Relaxed structures from a DFT study of the Si vacancy at the Lomer edge dislocation in Si (Fd-3m)

They can include metastable forms and reference structures, such as a clean host or a free molecule. Learned potentials proposed many of the starting structures, and made any amorphous part.

The defect in the dipole's cell (Si559, charge -1, net moment 0.9 μB), relaxed in r2SCAN:
559
Lattice="19.118 -19.3038 -1.9265 19.1181 19.3038 1.9234 0 0 15.3992" pbc="T T T"
Si 19.137 -17.239 0.009
Si 21.181 -15.867 0.004
Si 17.305 -15.835 0.015
Si 15.895 -11.681 0.015
Si 19.627 -11.74 0.002
Si 23.471 -11.73 -0.003
Si 12.095 -11.635 0.008
Si 25.451 -10.363 -0.005
Si 14.016 -10.343 -0.005
Si 17.783 -10.318 0.004
Si 21.553 -10.344 -0.005
Si 8.277 -6.482 0
Si 12.116 -6.481 -0.001
Si 15.822 -6.323 -0.001
Si 19.536 -6.194 -0.006
Si 23.402 -6.156 -0.012
Si 27.351 -6.021 -0.007
Si 31.268 -6.018 0.002
Si 10.196 -5.245 0
Si 6.494 -5.031 0
Si 13.898 -5.029 -0.001
Si 17.577 -4.825 -0.006
Si 21.399 -4.801 -0.012
Si 25.293 -4.721 -0.016
Si 33.328 -4.719 0.014
Si 29.308 -4.548 -0.002
Si 9.006 -1.246 0
Si 11.39 -1.244 0.002
Si 5.408 -0.768 0.003
Si 14.986 -0.766 -0.003
Si 1.531 -0.707 0.009
Si 18.852 -0.71 -0.007
Si 22.722 -0.663 -0.018
Si 35.882 -0.649 0.019
Si 26.664 -0.496 -0.005
Si 31.905 -0.407 0.077
Si 30.442 1.44 0.223
Si 27.976 2.924 1.574
Si 18.842 -18.593 1.934
Si 17.593 -14.489 1.936
Si 21.402 -14.497 1.927
Si 19.542 -13.108 1.928
Si 23.403 -13.135 1.923
Si 10.197 -9.033 1.917
Si 14.034 -9.043 1.916
Si 17.785 -8.984 1.929
Si 21.556 -8.951 1.919
Si 25.452 -8.925 1.919
Si 29.311 -8.916 1.922
Si 8.268 -7.763 1.921
Si 12.123 -7.76 1.922
Si 15.879 -7.645 1.921
Si 19.63 -7.561 1.92
Si 23.475 -7.56 1.914
Si 27.378 -7.47 1.918
Si 10.198 -3.997 1.925
Si 6.587 -3.727 1.924
Si 13.81 -3.725 1.924
Si 17.393 -3.466 1.918
Si 21.219 -3.431 1.911
Si 25.169 -3.317 1.905
Si 33.451 -3.315 1.936
Si 29.308 -3.081 1.921
Si 8.509 -2.482 1.925
Si 11.887 -2.482 1.925
Si 4.988 -2.104 1.927
Si 15.41 -2.103 1.921
Si 19.203 -2.057 1.916
Si 23.061 -2.015 1.905
Si 35.564 -2.012 1.936
Si 27.061 -1.857 1.908
Si 31.557 -1.856 1.934
Si 7.935 1.895 1.926
Si 12.459 1.895 1.926
Si 3.915 2.023 1.928
Si 16.471 2.025 1.923
Si 20.362 2.062 1.913
Si 24.228 2.12 1.889
Si 10.198 3.113 1.926
Si 6.034 3.343 1.926
Si 14.358 3.344 1.927
Si 18.324 3.437 1.921
Si 22.195 3.465 1.908
Si 25.823 3.78 1.858
Si 8.258 7.489 1.924
Si 12.129 7.49 1.926
Si 16.033 7.574 1.926
Si 19.877 7.563 1.921
Si 23.61 7.621 1.906
Si 27.41 7.668 1.912
Si 10.195 8.935 1.925
Si 14.056 8.942 1.928
Si 17.953 8.96 1.927
Si 21.722 8.984 1.918
Si 25.488 8.959 1.926
Si 29.312 8.977 1.922
Si 23.689 12.978 1.922
Si 19.974 13.11 1.925
Si 16.103 13.151 1.933
Si 18.11 14.502 1.931
Si 21.934 14.476 1.926
Si 15.872 -12.971 1.956
Si 34.386 2.124 1.955
Si 32.792 3.783 1.985
Si 30.636 2.93 2.268
Si 28.173 1.436 3.619
Si 29.543 4.862 3.647
Si 27.596 6.239 3.727
Si 23.476 -11.731 3.847
Si 25.455 -10.363 3.844
Si 14.039 -10.324 3.844
Si 21.558 -10.344 3.846
Si 8.278 -6.484 3.845
Si 12.117 -6.483 3.846
Si 15.822 -6.325 3.846
Si 19.536 -6.195 3.844
Si 23.403 -6.156 3.836
Si 27.352 -6.02 3.84
Si 31.269 -6.019 3.849
Si 10.197 -5.246 3.848
Si 6.496 -5.032 3.847
Si 13.899 -5.03 3.848
Si 17.577 -4.827 3.842
Si 21.399 -4.802 3.837
Si 25.295 -4.721 3.827
Si 29.312 -4.548 3.844
Si 14.988 -0.768 3.846
Si 18.855 -0.714 3.84
Si 22.735 -0.656 3.822
Si 31.951 -0.492 3.846
Si 26.709 -0.411 3.766
Si 16.795 0.671 3.848
Si 20.668 0.71 3.838
Si 24.544 0.786 3.819
Si 6.176 4.742 3.85
Si 18.125 4.806 3.845
Si 21.958 4.812 3.834
Si 25.649 5.022 3.808
Si 8.238 6.04 3.849
Si 16.119 6.17 3.85
Si 19.994 6.191 3.842
Si 23.712 6.308 3.825
Si 21.724 10.319 3.842
Si 25.473 10.262 3.838
Si 19.878 11.742 3.849
Si 23.628 11.658 3.845
Si 22.12 15.837 3.85
Si 19.204 -17.251 3.86
Si 21.221 -15.867 3.854
Si 17.396 -15.843 3.863
Si 15.91 -11.671 3.879
Si 19.634 -11.739 3.853
Si 12.113 -11.595 3.858
Si 17.794 -10.31 3.862
Si 33.329 -4.72 3.857
Si 9.008 -1.248 3.85
Si 11.392 -1.247 3.852
Si 5.411 -0.769 3.851
Si 1.538 -0.709 3.854
Si 35.896 -0.656 3.858
Si 7.548 0.541 3.851
Si 12.851 0.544 3.85
Si 3.602 0.666 3.854
Si 34.084 0.773 3.874
Si 30.504 1.311 3.949
Si 10.2 4.576 3.85
Si 14.225 4.743 3.851
Si 33.076 5.057 3.898
Si 12.163 6.041 3.851
Si 31.23 6.411 3.863
Si 14.053 10.379 3.852
Si 17.951 10.353 3.851
Si 16.033 11.745 3.855
Si 12.128 11.835 3.852
Si 18.287 15.874 3.856
Si 20.31 17.247 3.854
Si 25.186 -3.292 5.726
Si 23.067 -2.008 5.748
Si 27.086 -1.813 5.712
Si 27.665 2.507 5.656
Si 25.721 3.719 5.732
Si 23.63 7.615 5.75
Si 27.475 7.608 5.659
Si 25.536 8.915 5.716
Si 18.855 -18.596 5.785
Si 17.587 -14.486 5.787
Si 21.401 -14.495 5.778
Si 19.538 -13.106 5.78
Si 23.402 -13.133 5.774
Si 15.834 -12.993 5.799
Si 10.194 -9.031 5.767
Si 14.042 -9.032 5.773
Si 17.789 -8.98 5.786
Si 21.558 -8.951 5.769
Si 25.454 -8.925 5.767
Si 29.313 -8.916 5.77
Si 8.268 -7.762 5.769
Si 12.124 -7.762 5.769
Si 15.885 -7.638 5.774
Si 19.633 -7.559 5.773
Si 23.476 -7.56 5.761
Si 27.379 -7.47 5.766
Si 10.199 -4.002 5.775
Si 6.589 -3.73 5.773
Si 13.812 -3.729 5.774
Si 17.391 -3.474 5.771
Si 21.224 -3.427 5.757
Si 33.452 -3.315 5.779
Si 29.312 -3.075 5.762
Si 8.511 -2.485 5.774
Si 11.887 -2.486 5.776
Si 4.991 -2.106 5.776
Si 15.411 -2.105 5.771
Si 19.202 -2.061 5.767
Si 35.566 -2.009 5.782
Si 31.557 -1.856 5.774
Si 7.945 1.893 5.776
Si 12.454 1.895 5.774
Si 3.943 2.02 5.779
Si 16.452 2.023 5.771
Si 20.311 2.055 5.761
Si 24.115 2.105 5.751
Si 34.526 2.103 5.798
Si 10.201 3.112 5.776
Si 6.05 3.342 5.776
Si 14.349 3.344 5.776
Si 18.296 3.436 5.771
Si 22.125 3.458 5.762
Si 32.931 3.725 5.807
Si 29.363 4.012 5.776
Si 8.262 7.489 5.773
Si 12.133 7.489 5.775
Si 16.039 7.574 5.774
Si 19.888 7.561 5.766
Si 10.198 8.934 5.774
Si 14.06 8.941 5.776
Si 17.961 8.958 5.773
Si 21.737 8.979 5.762
Si 29.318 8.987 5.764
Si 23.689 12.98 5.765
Si 19.974 13.111 5.774
Si 16.104 13.151 5.779
Si 18.111 14.503 5.779
Si 21.934 14.477 5.773
Si 31.015 2.467 5.906
Si 28.129 1.249 7.598
Si 25.495 10.234 7.647
Si 19.201 -17.25 7.709
Si 21.218 -15.867 7.704
Si 17.391 -15.843 7.712
Si 15.894 -11.683 7.722
Si 19.632 -11.737 7.705
Si 23.474 -11.729 7.698
Si 12.126 -11.56 7.729
Si 25.453 -10.36 7.695
Si 14.047 -10.3 7.714
Si 17.784 -10.32 7.71
Si 21.556 -10.341 7.697
Si 8.277 -6.491 7.699
Si 12.117 -6.489 7.698
Si 15.812 -6.341 7.714
Si 19.537 -6.192 7.695
Si 23.407 -6.147 7.676
Si 27.352 -6.019 7.686
Si 31.269 -6.019 7.696
Si 10.196 -5.253 7.699
Si 6.497 -5.036 7.698
Si 13.897 -5.034 7.7
Si 17.569 -4.837 7.7
Si 21.4 -4.797 7.685
Si 25.302 -4.708 7.661
Si 33.329 -4.72 7.705
Si 29.311 -4.55 7.688
Si 9.008 -1.25 7.7
Si 11.391 -1.249 7.7
Si 5.415 -0.772 7.702
Si 14.984 -0.77 7.695
Si 1.546 -0.714 7.707
Si 18.848 -0.715 7.689
Si 22.72 -0.667 7.677
Si 35.906 -0.663 7.713
Si 26.663 -0.53 7.67
Si 31.967 -0.544 7.723
Si 7.551 0.54 7.701
Si 12.848 0.544 7.7
Si 3.609 0.664 7.704
Si 16.788 0.671 7.697
Si 20.656 0.711 7.687
Si 24.526 0.77 7.675
Si 34.099 0.769 7.72
Si 10.198 4.576 7.7
Si 6.176 4.742 7.701
Si 14.218 4.743 7.7
Si 18.109 4.807 7.694
Si 21.925 4.815 7.686
Si 25.615 5.018 7.661
Si 33.026 5.023 7.73
Si 29.327 5.242 7.709
Si 8.237 6.041 7.7
Si 12.159 6.043 7.701
Si 16.109 6.173 7.7
Si 19.973 6.197 7.694
Si 23.684 6.303 7.674
Si 27.403 6.461 7.666
Si 31.243 6.47 7.726
Si 21.729 10.316 7.686
Si 14.055 10.379 7.7
Si 17.955 10.352 7.698
Si 23.645 11.639 7.671
Si 16.035 11.744 7.702
Si 19.883 11.741 7.696
Si 12.13 11.834 7.699
Si 22.122 15.836 7.698
Si 18.288 15.876 7.704
Si 20.312 17.248 7.703
Si 30.502 1.229 7.8
Si 27.619 2.476 9.525
Si 18.85 -18.596 9.633
Si 17.575 -14.486 9.636
Si 21.394 -14.496 9.629
Si 19.528 -13.107 9.629
Si 23.397 -13.133 9.624
Si 15.816 -12.999 9.647
Si 10.196 -9.03 9.631
Si 17.78 -8.985 9.634
Si 21.556 -8.945 9.619
Si 25.451 -8.922 9.618
Si 29.31 -8.913 9.622
Si 8.265 -7.763 9.629
Si 12.122 -7.76 9.629
Si 15.864 -7.662 9.649
Si 19.627 -7.56 9.622
Si 23.478 -7.55 9.61
Si 27.377 -7.465 9.617
Si 10.197 -4.002 9.624
Si 6.587 -3.732 9.624
Si 13.808 -3.729 9.624
Si 17.39 -3.468 9.618
Si 21.217 -3.432 9.609
Si 25.161 -3.334 9.596
Si 33.46 -3.332 9.642
Si 29.308 -3.099 9.62
Si 8.509 -2.486 9.623
Si 11.885 -2.485 9.625
Si 4.99 -2.107 9.626
Si 15.407 -2.105 9.621
Si 19.2 -2.059 9.615
Si 23.059 -2.018 9.603
Si 35.569 -2.016 9.637
Si 27.055 -1.89 9.596
Si 31.564 -1.889 9.645
Si 7.943 1.893 9.625
Si 12.45 1.895 9.624
Si 3.941 2.02 9.629
Si 16.444 2.024 9.621
Si 20.297 2.054 9.611
Si 24.095 2.101 9.599
Si 34.52 2.103 9.644
Si 10.198 3.112 9.626
Si 6.048 3.342 9.626
Si 14.344 3.345 9.626
Si 18.286 3.438 9.621
Si 22.108 3.459 9.611
Si 25.696 3.719 9.586
Si 29.308 3.983 9.621
Si 8.259 7.49 9.624
Si 12.129 7.491 9.625
Si 16.031 7.576 9.625
Si 19.871 7.568 9.619
Si 23.609 7.62 9.599
Si 27.379 7.742 9.592
Si 10.195 8.937 9.625
Si 14.054 8.945 9.627
Si 17.948 8.965 9.626
Si 21.72 8.983 9.612
Si 25.457 9.002 9.607
Si 29.311 9.004 9.622
Si 23.7 12.961 9.606
Si 19.975 13.111 9.62
Si 16.104 13.151 9.627
Si 18.111 14.504 9.627
Si 21.944 14.465 9.616
Si 14.014 -9.067 9.674
Si 30.998 2.477 9.716
Si 32.92 3.722 9.656
Si 28.112 1.227 11.441
Si 23.466 -11.73 11.548
Si 25.448 -10.361 11.545
Si 21.547 -10.342 11.545
Si 19.536 -6.192 11.544
Si 23.403 -6.154 11.539
Si 27.351 -6.02 11.545
Si 17.578 -4.823 11.546
Si 21.399 -4.799 11.538
Si 25.294 -4.72 11.535
Si 9.006 -1.25 11.548
Si 11.389 -1.248 11.549
Si 14.981 -0.769 11.545
Si 18.844 -0.716 11.539
Si 22.713 -0.669 11.527
Si 26.649 -0.547 11.518
Si 12.846 0.544 11.549
Si 16.785 0.672 11.546
Si 20.65 0.711 11.536
Si 24.517 0.768 11.523
Si 18.101 4.808 11.545
Si 21.913 4.816 11.535
Si 25.592 5.02 11.513
Si 29.293 5.242 11.535
Si 8.233 6.041 11.55
Si 19.964 6.199 11.543
Si 23.666 6.309 11.522
Si 27.376 6.468 11.517
Si 21.717 10.325 11.535
Si 25.465 10.27 11.548
Si 19.873 11.748 11.546
Si 23.622 11.666 11.546
Si 22.127 15.826 11.546
Si 19.188 -17.25 11.558
Si 21.208 -15.868 11.553
Si 17.375 -15.844 11.56
Si 15.874 -11.686 11.57
Si 19.617 -11.74 11.554
Si 13.969 -10.387 11.604
Si 17.768 -10.322 11.558
Si 8.276 -6.484 11.553
Si 12.115 -6.482 11.553
Si 15.823 -6.321 11.556
Si 31.267 -6.017 11.555
Si 10.195 -5.246 11.551
Si 6.494 -5.032 11.551
Si 13.897 -5.029 11.552
Si 33.32 -4.706 11.58
Si 29.309 -4.549 11.554
Si 5.412 -0.771 11.551
Si 1.542 -0.715 11.555
Si 35.899 -0.661 11.563
Si 31.952 -0.527 11.571
Si 7.548 0.541 11.55
Si 3.605 0.665 11.553
Si 34.09 0.772 11.568
Si 30.486 1.25 11.643
Si 10.194 4.576 11.55
Si 6.171 4.742 11.55
Si 14.213 4.744 11.55
Si 33.004 5.019 11.582
Si 12.155 6.043 11.551
Si 16.103 6.174 11.55
Si 31.216 6.462 11.578
Si 14.05 10.383 11.552
Si 17.944 10.36 11.553
Si 12.127 11.84 11.552
Si 16.025 11.755 11.56
Si 18.291 15.87 11.557
Si 20.317 17.24 11.552
Si 12.03 -11.695 11.661
Si 27.602 2.466 13.335
Si 24.089 2.101 13.445
Si 25.685 3.722 13.436
Si 23.594 7.631 13.442
Si 18.834 -18.591 13.484
Si 17.543 -14.489 13.487
Si 21.379 -14.496 13.478
Si 19.509 -13.111 13.48
Si 23.387 -13.135 13.473
Si 15.79 -12.993 13.494
Si 10.193 -9.033 13.481
Si 14.035 -9.04 13.483
Si 17.784 -8.983 13.478
Si 21.555 -8.95 13.469
Si 25.451 -8.925 13.469
Si 29.31 -8.916 13.473
Si 8.267 -7.762 13.477
Si 12.121 -7.762 13.477
Si 15.881 -7.643 13.476
Si 19.63 -7.56 13.469
Si 23.474 -7.559 13.464
Si 27.377 -7.47 13.469
Si 10.197 -3.997 13.475
Si 6.585 -3.727 13.475
Si 13.809 -3.724 13.475
Si 17.392 -3.464 13.469
Si 21.218 -3.429 13.462
Si 25.167 -3.317 13.461
Si 33.433 -3.289 13.514
Si 29.303 -3.074 13.478
Si 8.507 -2.482 13.475
Si 11.885 -2.481 13.476
Si 4.986 -2.104 13.477
Si 15.409 -2.101 13.471
Si 19.202 -2.054 13.467
Si 23.059 -2.013 13.457
Si 35.557 -2.004 13.493
Si 27.061 -1.857 13.467
Si 31.531 -1.811 13.53
Si 7.939 1.894 13.475
Si 12.449 1.895 13.474
Si 3.934 2.021 13.478
Si 16.443 2.023 13.471
Si 20.294 2.053 13.46
Si 34.5 2.107 13.492
Si 10.195 3.112 13.475
Si 6.043 3.342 13.475
Si 14.342 3.345 13.476
Si 18.284 3.437 13.471
Si 22.102 3.459 13.459
Si 32.895 3.721 13.511
Si 29.255 4.012 13.467
Si 8.255 7.49 13.473
Si 12.126 7.491 13.475
Si 16.029 7.576 13.475
Si 19.869 7.566 13.469
Si 27.392 7.708 13.462
Si 10.192 8.937 13.474
Si 14.052 8.944 13.477
Si 17.946 8.963 13.475
Si 21.71 8.993 13.458
Si 25.465 8.978 13.477
Si 29.304 8.988 13.48
Si 23.688 12.978 13.476
Si 19.972 13.111 13.477
Si 16.097 13.159 13.493
Si 18.108 14.505 13.485
Si 21.933 14.476 13.478
Si 30.953 2.507 13.585
Si 28.112 1.307 15.291
Si 25.544 5.055 15.344
Si 7.545 0.542 15.4
Si 12.849 0.546 15.399
Si 3.598 0.666 15.403
Si 16.791 0.673 15.397
Si 20.662 0.714 15.387
Si 24.532 0.77 15.369
Si 34.071 0.789 15.425
Si 10.192 4.577 15.4
Si 6.165 4.742 15.4
Si 14.213 4.743 15.401
Si 18.101 4.806 15.396
Si 21.907 4.812 15.386
Si 32.971 5.025 15.435
Si 8.229 6.041 15.399
Si 12.154 6.042 15.401
Si 16.103 6.172 15.401
Si 19.96 6.196 15.395
Si 23.628 6.33 15.365
Si 27.391 6.408 15.381
Si 21.723 10.319 15.392
Si 25.474 10.259 15.404
Si 14.052 10.38 15.403
Si 17.951 10.353 15.402
Si 16.032 11.744 15.408
Si 19.878 11.742 15.399
Si 23.629 11.657 15.4
Si 12.127 11.835 15.404
Si 22.117 15.838 15.403
Si 18.281 15.879 15.411
Si 20.306 17.249 15.407
Si 31.023 6.24 15.516
Si 29.078 4.859 15.597
